Relaxed structures from a DFT study of Al at the (21-31) twin boundary in hcp Ru

They can include metastable forms and reference structures, such as a clean host or a free molecule. Learned potentials proposed many of the starting structures, and made any amorphous part.

A periodic cell (AlRu167), relaxed in r2SCAN with the first 24 atoms held:
168
Lattice="8.6692 6.1701 0 -6.474 6.1701 0 0 0 24.8674" pbc="T T T"
Ru -2.416 6.273 0.571
Ru 2.632 6.273 0.571
Ru 7.68 6.273 0.571
Ru -1.919 2.56 0.914
Ru 3.129 2.56 0.914
Ru 1.702 8.73 0.914
Ru -0.534 4.715 1.592
Ru 4.514 4.715 1.592
Ru 3.087 10.885 1.592
Ru 0.551 2.303 1.689
Ru -0.875 8.473 1.689
Ru 4.173 8.473 1.689
Ru -2.361 2.955 23.524
Ru 2.687 2.955 23.524
Ru -3.431 5.287 23.465
Ru 1.617 5.287 23.465
Ru 6.665 5.287 23.465
Ru 1.261 9.125 23.524
Ru 0.234 3.251 24.295
Ru -1.192 9.421 24.295
Ru 3.856 9.421 24.295
Ru -5.105 6.892 24.648
Ru -0.057 6.892 24.648
Ru 4.99 6.892 24.648
Ru -3.017 4.413 2.402
Ru 2.031 4.412 2.402
Ru 0.605 10.582 2.403
Ru -4.116 6.793 2.513
Ru 0.932 6.793 2.512
Ru 5.98 6.793 2.513
Ru -0.16 0.362 3.262
Ru -1.587 6.533 3.261
Ru 3.461 6.532 3.262
Ru -1.245 2.758 3.477
Ru 3.804 2.759 3.478
Ru 2.377 8.928 3.478
Ru 1.275 2.465 4.16
Ru -0.151 8.636 4.161
Ru 4.897 8.635 4.16
Ru -4.862 4.869 4.258
Ru 0.184 4.87 4.258
Ru 5.233 4.87 4.26
Ru -2.341 4.58 4.992
Ru 2.708 4.581 4.994
Ru 1.281 10.751 4.995
Ru -3.405 6.977 5.138
Ru 1.642 6.978 5.139
Ru 6.689 6.976 5.137
Ru 0.543 0.517 5.856
Ru -0.884 6.687 5.857
Ru 4.163 6.688 5.859
Ru -0.533 2.938 6.02
Ru -1.959 9.107 6.022
Ru 3.088 9.108 6.022
Ru 1.997 2.626 6.734
Ru 0.569 8.798 6.734
Ru 5.618 8.797 6.733
Ru -4.136 5.045 6.882
Ru 0.912 5.045 6.882
Ru 5.961 5.045 6.882
Ru -1.61 4.762 7.632
Ru 3.438 4.762 7.63
Ru 2.011 10.93 7.633
Ru -2.666 7.156 7.762
Ru 2.381 7.157 7.761
Ru 7.43 7.154 7.757
Ru -5.196 6.86 8.475
Ru -0.153 6.856 8.483
Ru 4.901 6.86 8.479
Ru 0.186 3.106 8.592
Ru -1.24 9.279 8.6
Ru 3.811 9.28 8.595
Ru -2.312 2.809 9.277
Ru 2.731 2.817 9.283
Ru 1.317 8.982 9.291
Ru -3.443 5.196 9.534
Ru 1.609 5.193 9.517
Ru 6.65 5.194 9.536
Ru -0.921 4.927 10.247
Ru 4.116 4.911 10.267
Ru 2.692 11.077 10.264
Ru -0.542 1.125 10.353
Ru -1.971 7.299 10.359
Ru 3.093 7.296 10.362
Ru -4.488 7.078 11.028
Ru 0.584 7.07 11.005
Ru 5.628 7.074 11.035
Ru 0.924 3.251 11.079
Ru -0.505 9.401 11.086
Ru 4.556 9.402 11.081
Ru -1.653 2.943 11.862
Ru 3.371 2.927 11.868
Ru 1.959 9.098 11.867
Ru -2.835 5.44 12.219
Ru 2.254 5.468 12.192
Ru 7.299 5.459 12.214
Al -0.479 5.915 13.011
Ru -5.482 6.06 12.999
Ru 4.625 6.06 13.008
Ru 0.591 3.495 13.382
Ru -0.908 9.767 13.353
Ru 4.133 9.76 13.352
Ru -0.888 1.437 14.036
Ru -2.329 7.63 14.021
Ru 2.725 7.614 14.025
Ru -1.943 3.851 14.12
Ru 3.101 3.878 14.118
Ru 1.664 10.034 14.123
Ru 0.169 7.928 14.847
Ru 5.219 7.92 14.841
Ru 1.603 1.724 14.857
Ru -3.764 5.53 14.934
Ru 1.297 5.506 14.951
Ru 6.317 5.537 14.954
Ru -1.26 5.798 15.719
Ru 3.796 5.814 15.7
Ru 2.371 11.97 15.701
Ru -0.173 3.41 15.928
Ru -1.604 9.588 15.92
Ru 3.451 9.578 15.919
Ru -2.693 3.702 16.597
Ru 2.357 3.704 16.598
Ru 0.924 9.854 16.59
Ru -3.036 7.475 16.698
Ru 2.027 7.466 16.7
Ru 7.066 7.467 16.698
Ru 0.92 1.589 17.441
Ru -0.496 7.754 17.426
Ru 4.544 7.759 17.436
Ru -4.487 5.362 17.576
Ru 0.564 5.36 17.581
Ru 5.611 5.362 17.576
Ru -1.961 5.658 18.285
Ru 3.084 5.655 18.297
Ru 1.657 11.821 18.294
Ru -0.885 3.234 18.462
Ru 4.164 3.233 18.461
Ru 2.735 9.403 18.459
Ru -3.418 3.547 19.173
Ru 1.632 3.545 19.172
Ru 0.206 9.716 19.174
Ru -3.759 7.298 19.319
Ru 1.288 7.299 19.321
Ru 6.337 7.298 19.321
Ru 0.187 1.413 20.073
Ru -1.239 7.585 20.07
Ru 3.81 7.584 20.07
Ru -5.233 5.193 20.195
Ru -0.186 5.192 20.197
Ru 4.863 5.191 20.199
Ru -2.702 5.487 20.916
Ru 2.347 5.487 20.916
Ru 7.395 5.486 20.914
Ru -1.615 3.072 21.037
Ru 3.435 3.07 21.036
Ru 2.008 9.24 21.035
Ru 0.883 3.367 21.72
Ru -0.543 9.537 21.719
Ru 4.506 9.539 21.718
Ru -4.455 7.159 21.972
Ru 0.593 7.159 21.971
Ru 5.64 7.159 21.97
Ru -0.499 1.275 22.699
Ru -1.925 7.445 22.699
Ru 3.123 7.445 22.701
Ru -0.887 5.058 22.797
Ru 4.161 5.058 22.798
Ru 2.735 11.229 22.797

A periodic cell (AlRu167), relaxed in r2SCAN with the first 24 atoms held:
168
Lattice="8.6692 6.1701 0 -6.474 6.1701 0 0 0 24.8674" pbc="T T T"
Ru -2.416 6.273 0.571
Ru 2.632 6.273 0.571
Ru 7.68 6.273 0.571
Ru -1.919 2.56 0.914
Ru 3.129 2.56 0.914
Ru 1.702 8.73 0.914
Ru -0.534 4.715 1.592
Ru 4.514 4.715 1.592
Ru 3.087 10.885 1.592
Ru 0.551 2.303 1.689
Ru -0.875 8.473 1.689
Ru 4.173 8.473 1.689
Ru -2.361 2.955 23.524
Ru 2.687 2.955 23.524
Ru -3.431 5.287 23.465
Ru 1.617 5.287 23.465
Ru 6.665 5.287 23.465
Ru 1.261 9.125 23.524
Ru 0.234 3.251 24.295
Ru -1.192 9.421 24.295
Ru 3.856 9.421 24.295
Ru -5.105 6.892 24.648
Ru -0.057 6.892 24.648
Ru 4.99 6.892 24.648
Ru -3.015 4.409 2.404
Ru 2.033 4.409 2.404
Ru 0.606 10.579 2.403
Ru -4.115 6.791 2.513
Ru 0.933 6.791 2.515
Ru 5.981 6.791 2.512
Ru -0.158 0.358 3.261
Ru -1.585 6.529 3.26
Ru 3.463 6.528 3.261
Ru -1.242 2.753 3.48
Ru 3.805 2.752 3.477
Ru 2.379 8.923 3.479
Ru 1.277 2.46 4.16
Ru -0.148 8.629 4.16
Ru 4.901 8.629 4.16
Ru -4.861 4.862 4.259
Ru 0.185 4.862 4.255
Ru 5.235 4.863 4.258
Ru -2.338 4.572 4.995
Ru 2.71 4.572 4.994
Ru 1.286 10.743 4.993
Ru -3.403 6.968 5.135
Ru 1.645 6.969 5.137
Ru 6.693 6.97 5.139
Ru 0.546 0.506 5.858
Ru -0.879 6.675 5.86
Ru 4.167 6.678 5.857
Ru -0.53 2.93 6.021
Ru -1.955 9.098 6.019
Ru 3.095 9.099 6.019
Ru 2.001 2.616 6.733
Ru 0.579 8.785 6.733
Ru 5.622 8.787 6.737
Ru -4.131 5.032 6.883
Ru 0.923 5.038 6.897
Ru 5.968 5.036 6.88
Ru -1.606 4.748 7.634
Ru 3.45 4.747 7.623
Ru 2.021 10.915 7.632
Ru -2.663 7.142 7.755
Ru 2.39 7.137 7.771
Ru 7.437 7.14 7.761
Ru -5.192 6.846 8.478
Ru 4.909 6.845 8.474
Ru -0.153 6.859 8.47
Ru 0.195 3.089 8.601
Ru -1.229 9.26 8.591
Ru 3.81 9.252 8.61
Ru -2.305 2.798 9.286
Ru 2.742 2.801 9.28
Ru 1.317 8.967 9.284
Ru -3.439 5.176 9.531
Ru 1.594 5.179 9.483
Ru 6.665 5.185 9.523
Ru -0.919 4.884 10.246
Ru 4.138 4.887 10.244
Ru -1.972 7.271 10.334
Ru 2.693 11.067 10.26
Ru -0.529 1.119 10.366
Ru 3.102 7.286 10.384
Ru -4.465 7.058 11.026
Ru 5.629 7.052 11.015
Ru 0.948 3.23 11.108
Ru 0.549 7.047 11.07
Ru -0.485 9.405 11.081
Ru 4.558 9.397 11.098
Ru 3.437 2.903 11.835
Ru -1.668 2.921 11.862
Ru 1.954 9.1 11.867
Al 2.228 5.435 12.213
Ru -2.779 5.461 12.212
Ru 7.289 5.461 12.211
Ru 4.62 6.039 13.02
Ru -5.49 6.081 13.001
Ru -0.413 6.119 12.999
Ru 4.121 9.799 13.347
Ru 0.491 3.586 13.353
Ru -0.913 9.76 13.354
Ru -0.892 1.472 14.034
Ru -2.305 7.624 14.04
Ru -1.975 3.882 14.122
Ru 3.103 3.885 14.103
Ru 2.725 7.67 14.071
Ru 1.649 10.058 14.125
Ru 1.594 1.772 14.834
Ru 5.218 7.934 14.835
Ru -3.785 5.56 14.95
Ru 0.167 7.937 14.866
Ru 1.253 5.55 14.964
Ru 6.312 5.557 14.955
Ru -1.276 5.817 15.714
Ru 3.776 5.824 15.693
Ru 2.358 11.99 15.702
Ru -0.182 3.429 15.922
Ru -1.603 9.593 15.92
Ru 3.439 9.584 15.91
Ru -2.705 3.713 16.598
Ru 2.35 3.719 16.59
Ru 0.911 9.896 16.593
Ru -3.039 7.486 16.697
Ru 2.013 7.483 16.712
Ru 7.058 7.482 16.697
Ru 0.914 1.604 17.43
Ru -0.512 7.772 17.442
Ru 4.537 7.772 17.431
Ru -4.495 5.377 17.576
Ru 0.559 5.376 17.572
Ru 5.597 5.378 17.574
Ru -1.969 5.666 18.293
Ru 3.079 5.666 18.299
Ru 1.652 11.839 18.294
Ru -0.894 3.246 18.46
Ru 4.155 3.247 18.461
Ru 2.731 9.421 18.459
Ru -3.423 3.558 19.172
Ru 1.625 3.558 19.169
Ru 0.198 9.728 19.172
Ru -3.766 7.31 19.32
Ru 1.281 7.31 19.324
Ru 6.329 7.31 19.321
Ru 0.182 1.423 20.071
Ru -1.245 7.593 20.071
Ru 3.803 7.593 20.07
Ru -5.238 5.201 20.198
Ru -0.191 5.2 20.199
Ru 4.857 5.201 20.199
Ru -2.706 5.494 20.916
Ru 2.342 5.494 20.914
Ru 7.391 5.495 20.915
Ru -1.618 3.079 21.034
Ru 3.429 3.077 21.034
Ru 2.003 9.248 21.035
Ru 0.88 3.373 21.719
Ru -0.546 9.543 21.72
Ru 4.502 9.544 21.718
Ru -4.458 7.163 21.97
Ru 0.59 7.163 21.97
Ru 5.637 7.163 21.969
Ru -0.5 1.278 22.697
Ru -1.926 7.447 22.701
Ru 3.122 7.448 22.7
Ru -0.888 5.061 22.799
Ru 4.159 5.061 22.798
Ru 2.733 11.232 22.798

A periodic cell (AlRu167), relaxed in r2SCAN with the first 24 atoms held:
168
Lattice="8.6692 6.1701 0 -6.474 6.1701 0 0 0 24.8674" pbc="T T T"
Ru -2.416 6.273 0.571
Ru 2.632 6.273 0.571
Ru 7.68 6.273 0.571
Ru -1.919 2.56 0.914
Ru 3.129 2.56 0.914
Ru 1.702 8.73 0.914
Ru -0.534 4.715 1.592
Ru 4.514 4.715 1.592
Ru 3.087 10.885 1.592
Ru 0.551 2.303 1.689
Ru -0.875 8.473 1.689
Ru 4.173 8.473 1.689
Ru -2.361 2.955 23.524
Ru 2.687 2.955 23.524
Ru -3.431 5.287 23.465
Ru 1.617 5.287 23.465
Ru 6.665 5.287 23.465
Ru 1.261 9.125 23.524
Ru 0.234 3.251 24.295
Ru -1.192 9.421 24.295
Ru 3.856 9.421 24.295
Ru -5.105 6.892 24.648
Ru -0.057 6.892 24.648
Ru 4.99 6.892 24.648
Ru -3.019 4.414 2.403
Ru 2.03 4.413 2.402
Ru 0.603 10.582 2.404
Ru -4.12 6.792 2.515
Ru 0.93 6.794 2.515
Ru 5.978 6.793 2.514
Ru -0.165 0.364 3.262
Ru -1.591 6.534 3.263
Ru 3.458 6.533 3.263
Ru -1.25 2.758 3.478
Ru 3.799 2.76 3.479
Ru 2.373 8.926 3.481
Ru 1.27 2.466 4.162
Ru -0.157 8.637 4.162
Ru 4.89 8.635 4.164
Ru -4.87 4.871 4.257
Ru 0.178 4.87 4.256
Ru 5.227 4.871 4.262
Ru -2.348 4.582 4.995
Ru 2.699 4.582 4.997
Ru 1.274 10.75 4.997
Ru -3.413 6.978 5.142
Ru 1.636 6.98 5.136
Ru 6.68 6.978 5.137
Ru 0.534 0.518 5.856
Ru -0.892 6.687 5.859
Ru 4.156 6.689 5.864
Ru -0.542 2.944 6.029
Ru -1.97 9.11 6.024
Ru 3.079 9.108 6.025
Ru 1.986 2.626 6.741
Ru 0.564 8.8 6.736
Ru 5.606 8.799 6.739
Ru 0.907 5.046 6.893
Ru 5.95 5.044 6.884
Ru -4.15 5.052 6.889
Ru -1.632 4.769 7.638
Ru 3.433 4.759 7.634
Ru 2 10.932 7.634
Ru 2.367 7.147 7.774
Ru -2.672 7.151 7.761
Ru 7.42 7.155 7.761
Ru -5.214 6.866 8.485
Ru -0.171 6.873 8.481
Ru 4.887 6.862 8.485
Ru 0.16 3.095 8.569
Ru -1.246 9.285 8.596
Ru 3.799 9.278 8.604
Ru -2.323 2.813 9.278
Ru 2.739 2.813 9.291
Ru 1.289 8.985 9.288
Ru -3.474 5.205 9.529
Ru 1.598 5.247 9.5
Ru 6.638 5.2 9.55
Ru -0.572 1.108 10.342
Ru -0.973 4.94 10.268
Ru 4.085 4.905 10.283
Ru 2.688 11.068 10.269
Ru -2.002 7.324 10.384
Ru 3.073 7.299 10.368
Al 0.839 3.252 10.984
Ru -4.483 7.049 11.026
Ru 0.559 7.067 11.029
Ru 5.608 7.071 11.045
Ru -0.518 9.402 11.083
Ru 4.548 9.403 11.099
Ru -1.655 2.948 11.852
Ru 3.291 2.95 11.899
Ru 1.941 9.098 11.864
Ru -2.795 5.463 12.219
Ru 2.227 5.451 12.222
Ru 7.287 5.455 12.227
Ru -5.478 6.03 13.012
Ru -0.419 6.031 13.007
Ru 4.62 6.041 13.015
Ru -0.915 9.744 13.347
Ru 0.623 3.555 13.353
Ru 4.137 9.757 13.351
Ru -0.876 1.445 14.014
Ru -2.298 7.605 14.036
Ru 2.747 7.619 14.025
Ru -1.927 3.857 14.101
Ru 3.116 3.881 14.144
Ru 1.664 10.03 14.125
Ru 1.617 1.718 14.85
Ru 0.181 7.912 14.836
Ru 5.235 7.917 14.836
Ru -3.763 5.525 14.947
Ru 1.286 5.529 14.929
Ru 6.329 5.534 14.939
Ru -1.245 5.798 15.693
Ru 3.806 5.811 15.702
Ru 2.375 11.971 15.692
Ru -0.153 3.4 15.89
Ru -1.583 9.576 15.925
Ru 3.458 9.575 15.915
Ru -2.681 3.698 16.587
Ru 2.368 3.698 16.599
Ru 0.936 9.871 16.596
Ru -3.019 7.464 16.692
Ru 2.026 7.464 16.691
Ru 7.075 7.466 16.69
Ru 0.93 1.59 17.432
Ru -0.493 7.752 17.432
Ru 4.552 7.759 17.432
Ru -4.478 5.36 17.571
Ru 0.568 5.358 17.574
Ru 5.618 5.364 17.577
Ru -1.956 5.652 18.29
Ru 3.09 5.653 18.294
Ru 1.665 11.824 18.293
Ru -0.878 3.234 18.453
Ru 4.168 3.231 18.461
Ru 2.742 9.403 18.459
Ru -3.41 3.546 19.167
Ru 1.634 3.544 19.171
Ru 0.21 9.715 19.171
Ru -3.755 7.297 19.318
Ru 1.293 7.298 19.317
Ru 6.342 7.3 19.316
Ru 0.191 1.413 20.068
Ru -1.235 7.582 20.069
Ru 3.813 7.584 20.069
Ru -5.229 5.191 20.195
Ru -0.18 5.191 20.192
Ru 4.867 5.192 20.196
Ru -2.697 5.486 20.913
Ru 2.351 5.487 20.914
Ru 7.397 5.488 20.913
Ru -1.611 3.07 21.033
Ru 3.437 3.07 21.034
Ru 2.011 9.24 21.033
Ru 0.886 3.368 21.719
Ru -0.541 9.537 21.718
Ru 4.508 9.538 21.718
Ru -4.453 7.158 21.968
Ru 0.595 7.158 21.969
Ru 5.642 7.159 21.969
Ru -0.497 1.275 22.699
Ru -1.922 7.445 22.698
Ru 3.125 7.445 22.699
Ru -0.886 5.058 22.797
Ru 4.162 5.058 22.797
Ru 2.735 11.228 22.796

A periodic cell (AlRu167), relaxed in r2SCAN with the first 24 atoms held:
168
Lattice="8.6692 6.1701 0 -6.474 6.1701 0 0 0 24.8674" pbc="T T T"
Ru -2.416 6.273 0.571
Ru 2.632 6.273 0.571
Ru 7.68 6.273 0.571
Ru -1.919 2.56 0.914
Ru 3.129 2.56 0.914
Ru 1.702 8.73 0.914
Ru -0.534 4.715 1.592
Ru 4.514 4.715 1.592
Ru 3.087 10.885 1.592
Ru 0.551 2.303 1.689
Ru -0.875 8.473 1.689
Ru 4.173 8.473 1.689
Ru -2.361 2.955 23.524
Ru 2.687 2.955 23.524
Ru -3.431 5.287 23.465
Ru 1.617 5.287 23.465
Ru 6.665 5.287 23.465
Ru 1.261 9.125 23.524
Ru 0.234 3.251 24.295
Ru -1.192 9.421 24.295
Ru 3.856 9.421 24.295
Ru -5.105 6.892 24.648
Ru -0.057 6.892 24.648
Ru 4.99 6.892 24.648
Ru -3.014 4.41 2.406
Ru 2.033 4.41 2.403
Ru 0.607 10.579 2.406
Ru -4.114 6.79 2.513
Ru 0.935 6.792 2.513
Ru 5.981 6.791 2.511
Ru -0.159 0.358 3.26
Ru -1.584 6.528 3.257
Ru 3.465 6.53 3.263
Ru -1.241 2.755 3.476
Ru 3.809 2.754 3.479
Ru 2.38 8.924 3.479
Ru 1.283 2.46 4.157
Ru -0.145 8.633 4.161
Ru 4.9 8.629 4.157
Ru -4.858 4.863 4.258
Ru 0.192 4.865 4.258
Ru 5.236 4.864 4.26
Ru -2.33 4.571 5.007
Ru 2.714 4.576 4.996
Ru 1.287 10.742 4.997
Ru -3.398 6.968 5.133
Ru 1.648 6.97 5.139
Ru 6.694 6.968 5.137
Ru 0.547 0.506 5.859
Ru -0.872 6.68 5.861
Ru 4.17 6.676 5.86
Ru -0.523 2.922 6.016
Ru -1.957 9.104 6.026
Ru 3.093 9.099 6.021
Ru 2.015 2.61 6.729
Ru 0.577 8.774 6.747
Ru 5.626 8.789 6.734
Ru -4.127 5.034 6.885
Ru 0.921 5.031 6.879
Ru 5.97 5.036 6.886
Ru -1.593 4.747 7.596
Ru 3.448 4.753 7.632
Ru 2.02 10.917 7.636
Ru -2.652 7.141 7.764
Ru 2.395 7.144 7.766
Ru 7.439 7.14 7.757
Ru -5.19 6.846 8.466
Ru -0.139 6.843 8.468
Ru 4.911 6.864 8.485
Ru 0.229 3.072 8.581
Ru -1.23 9.263 8.603
Ru 3.817 9.268 8.604
Ru -2.315 2.791 9.274
Ru 2.739 2.806 9.283
Ru 1.318 8.969 9.291
Ru -3.46 5.206 9.531
Ru 1.634 5.167 9.54
Ru 6.655 5.186 9.534
Al -0.939 4.922 10.302
Ru 4.126 4.899 10.268
Ru 2.691 11.074 10.269
Ru -0.535 1.121 10.355
Ru -1.992 7.297 10.354
Ru 3.092 7.288 10.375
Ru -4.466 7.052 11.029
Ru 5.636 7.075 11.038
Ru 0.936 3.2 11.085
Ru 0.585 7.065 11.06
Ru -0.497 9.402 11.098
Ru 4.569 9.411 11.084
Ru -1.625 2.964 11.848
Ru 3.389 2.913 11.872
Ru 1.965 9.101 11.86
Ru 2.264 5.442 12.203
Ru 7.301 5.46 12.21
Ru -2.836 5.48 12.277
Ru -5.488 6.068 13.013
Ru -0.444 6.118 13.005
Ru 4.61 6.075 13.003
Ru 0.477 3.635 13.355
Ru -0.932 9.789 13.354
Ru 4.112 9.784 13.353
Ru -0.903 1.466 14.018
Ru 2.727 7.631 14.025
Ru -1.987 3.87 14.127
Ru 3.063 3.877 14.124
Ru -2.32 7.647 14.051
Ru 1.643 10.047 14.124
Ru 1.581 1.77 14.83
Ru 0.162 7.941 14.847
Ru 5.208 7.936 14.844
Ru -3.786 5.558 14.947
Ru 1.253 5.561 14.945
Ru 6.307 5.557 14.949
Ru -1.272 5.817 15.709
Ru 3.776 5.818 15.697
Ru 2.35 11.991 15.696
Ru -0.185 3.424 15.913
Ru -1.614 9.594 15.916
Ru 3.436 9.593 15.916
Ru -2.707 3.717 16.6
Ru 2.34 3.72 16.597
Ru 0.916 9.888 16.596
Ru -3.044 7.484 16.697
Ru 2.006 7.483 16.695
Ru 7.054 7.484 16.697
Ru 0.909 1.603 17.429
Ru -0.518 7.773 17.434
Ru 4.53 7.772 17.432
Ru -4.502 5.377 17.579
Ru 0.549 5.376 17.577
Ru 5.597 5.378 17.575
Ru -1.975 5.667 18.294
Ru 3.074 5.666 18.294
Ru 1.647 11.837 18.295
Ru -0.896 3.246 18.461
Ru 4.15 3.247 18.46
Ru 2.724 9.417 18.459
Ru -3.427 3.557 19.172
Ru 1.621 3.557 19.171
Ru 0.194 9.728 19.171
Ru -3.77 7.31 19.32
Ru 1.278 7.31 19.32
Ru 6.326 7.31 19.319
Ru 0.178 1.423 20.07
Ru -1.248 7.593 20.071
Ru 3.801 7.593 20.07
Ru -5.24 5.201 20.197
Ru -0.193 5.201 20.197
Ru 4.854 5.201 20.198
Ru -2.708 5.495 20.915
Ru 2.34 5.494 20.915
Ru 7.388 5.495 20.914
Ru -1.62 3.078 21.034
Ru 3.428 3.078 21.034
Ru 2.002 9.248 21.035
Ru 0.879 3.374 21.719
Ru -0.547 9.543 21.719
Ru 4.5 9.544 21.719
Ru -4.46 7.163 21.971
Ru 0.588 7.164 21.971
Ru 5.636 7.163 21.971
Ru -0.501 1.278 22.699
Ru -1.927 7.447 22.698
Ru 3.12 7.448 22.698
Ru -0.889 5.061 22.798
Ru 4.159 5.062 22.797
Ru 2.732 11.232 22.798

A periodic cell (AlRu167), relaxed in r2SCAN with the first 24 atoms held:
168
Lattice="8.6692 6.1701 0 -6.474 6.1701 0 0 0 24.8674" pbc="T T T"
Ru -2.416 6.273 0.571
Ru 2.632 6.273 0.571
Ru 7.68 6.273 0.571
Ru -1.919 2.56 0.914
Ru 3.129 2.56 0.914
Ru 1.702 8.73 0.914
Ru -0.534 4.715 1.592
Ru 4.514 4.715 1.592
Ru 3.087 10.885 1.592
Ru 0.551 2.303 1.689
Ru -0.875 8.473 1.689
Ru 4.173 8.473 1.689
Ru -2.361 2.955 23.524
Ru 2.687 2.955 23.524
Ru -3.431 5.287 23.465
Ru 1.617 5.287 23.465
Ru 6.665 5.287 23.465
Ru 1.261 9.125 23.524
Ru 0.234 3.251 24.295
Ru -1.192 9.421 24.295
Ru 3.856 9.421 24.295
Ru -5.105 6.892 24.648
Ru -0.057 6.892 24.648
Ru 4.99 6.892 24.648
Ru -3.018 4.412 2.402
Ru 2.031 4.412 2.404
Ru 0.604 10.582 2.403
Ru -4.117 6.793 2.514
Ru 0.931 6.792 2.513
Ru 5.979 6.792 2.514
Ru -0.161 0.362 3.263
Ru -1.588 6.531 3.264
Ru 3.46 6.532 3.263
Ru -1.246 2.757 3.478
Ru 3.802 2.757 3.479
Ru 2.376 8.927 3.479
Ru 1.274 2.464 4.16
Ru -0.154 8.635 4.162
Ru 4.895 8.632 4.162
Ru -4.865 4.867 4.258
Ru 0.184 4.868 4.261
Ru 5.231 4.869 4.261
Ru -2.341 4.58 4.993
Ru 2.705 4.579 4.995
Ru 1.28 10.749 4.995
Ru -3.408 6.978 5.142
Ru 1.64 6.976 5.14
Ru 6.687 6.974 5.138
Ru 0.54 0.514 5.859
Ru -0.887 6.684 5.861
Ru 4.162 6.686 5.86
Ru -0.535 2.935 6.026
Ru -1.961 9.104 6.027
Ru 3.083 9.105 6.023
Ru 1.997 2.624 6.748
Ru 0.566 8.795 6.739
Ru 5.613 8.792 6.736
Ru -4.138 5.042 6.882
Ru 0.91 5.043 6.882
Ru 5.958 5.041 6.885
Ru -1.614 4.761 7.632
Ru 3.432 4.756 7.636
Ru 2.005 10.926 7.632
Ru 7.428 7.149 7.758
Ru -2.664 7.154 7.766
Ru 2.369 7.159 7.765
Ru -5.198 6.86 8.481
Ru -0.145 6.854 8.481
Ru 4.894 6.851 8.488
Ru 0.18 3.11 8.592
Ru -1.245 9.272 8.603
Ru 3.808 9.274 8.596
Ru -2.314 2.81 9.278
Ru 2.725 2.816 9.274
Ru 1.311 8.978 9.287
Ru -3.447 5.186 9.525
Ru 1.6 5.188 9.543
Ru 6.652 5.188 9.54
Ru 4.114 4.928 10.235
Ru -0.944 4.91 10.266
Ru 2.696 11.092 10.258
Ru -0.552 1.125 10.356
Ru -1.96 7.291 10.365
Ru 3.069 7.295 10.363
Ru -4.499 7.031 11.032
Ru 0.559 7.077 11.048
Ru 5.616 7.059 11.04
Ru 0.891 3.241 11.084
Ru -0.504 9.402 11.108
Ru 4.552 9.397 11.079
Al 3.4 2.969 11.826
Ru -1.683 2.916 11.872
Ru 1.988 9.109 11.858
Ru -2.812 5.429 12.213
Ru 2.236 5.477 12.224
Ru 7.318 5.479 12.22
Ru -0.443 6.045 13.007
Ru 4.608 6.042 13.008
Ru -5.47 6.059 13.023
Ru 0.526 3.595 13.339
Ru -0.88 9.767 13.339
Ru 4.116 9.769 13.358
Ru -0.882 1.452 14.031
Ru -2.317 7.588 14.042
Ru 2.737 7.62 14.029
Ru -1.966 3.867 14.122
Ru 3.101 3.855 14.11
Ru 1.652 10.042 14.124
Ru 1.602 1.756 14.838
Ru 0.172 7.917 14.838
Ru 5.22 7.922 14.832
Ru 1.27 5.536 14.934
Ru -3.779 5.54 14.959
Ru 6.322 5.552 14.952
Ru -1.261 5.806 15.697
Ru 3.792 5.801 15.698
Ru 2.364 11.976 15.705
Ru -0.173 3.416 15.914
Ru -1.597 9.576 15.911
Ru 3.445 9.577 15.917
Ru -2.695 3.704 16.597
Ru 2.358 3.714 16.59
Ru 0.925 9.875 16.596
Ru -3.03 7.47 16.692
Ru 2.015 7.469 16.69
Ru 7.064 7.473 16.691
Ru 0.921 1.594 17.428
Ru -0.506 7.764 17.429
Ru 4.54 7.757 17.427
Ru -4.488 5.364 17.578
Ru 0.56 5.366 17.576
Ru 5.605 5.365 17.576
Ru -1.965 5.657 18.296
Ru 3.081 5.658 18.294
Ru 1.656 11.828 18.294
Ru -0.887 3.236 18.459
Ru 4.16 3.237 18.457
Ru 2.734 9.405 18.458
Ru -3.419 3.549 19.172
Ru 1.63 3.549 19.167
Ru 0.203 9.719 19.17
Ru -3.763 7.302 19.318
Ru 1.285 7.301 19.319
Ru 6.333 7.302 19.317
Ru 0.185 1.416 20.069
Ru -1.242 7.586 20.068
Ru 3.806 7.586 20.069
Ru -5.235 5.194 20.197
Ru -0.186 5.193 20.195
Ru 4.86 5.194 20.196
Ru -2.703 5.489 20.914
Ru 2.345 5.489 20.913
Ru 7.392 5.49 20.914
Ru -1.615 3.071 21.034
Ru 3.432 3.072 21.033
Ru 2.005 9.242 21.034
Ru 0.882 3.369 21.719
Ru -0.544 9.539 21.719
Ru 4.503 9.539 21.718
Ru -4.457 7.16 21.97
Ru 0.591 7.159 21.968
Ru 5.639 7.16 21.969
Ru -0.499 1.275 22.698
Ru -1.924 7.445 22.699
Ru 3.122 7.445 22.698
Ru -0.888 5.059 22.798
Ru 4.16 5.058 22.797
Ru 2.734 11.229 22.798
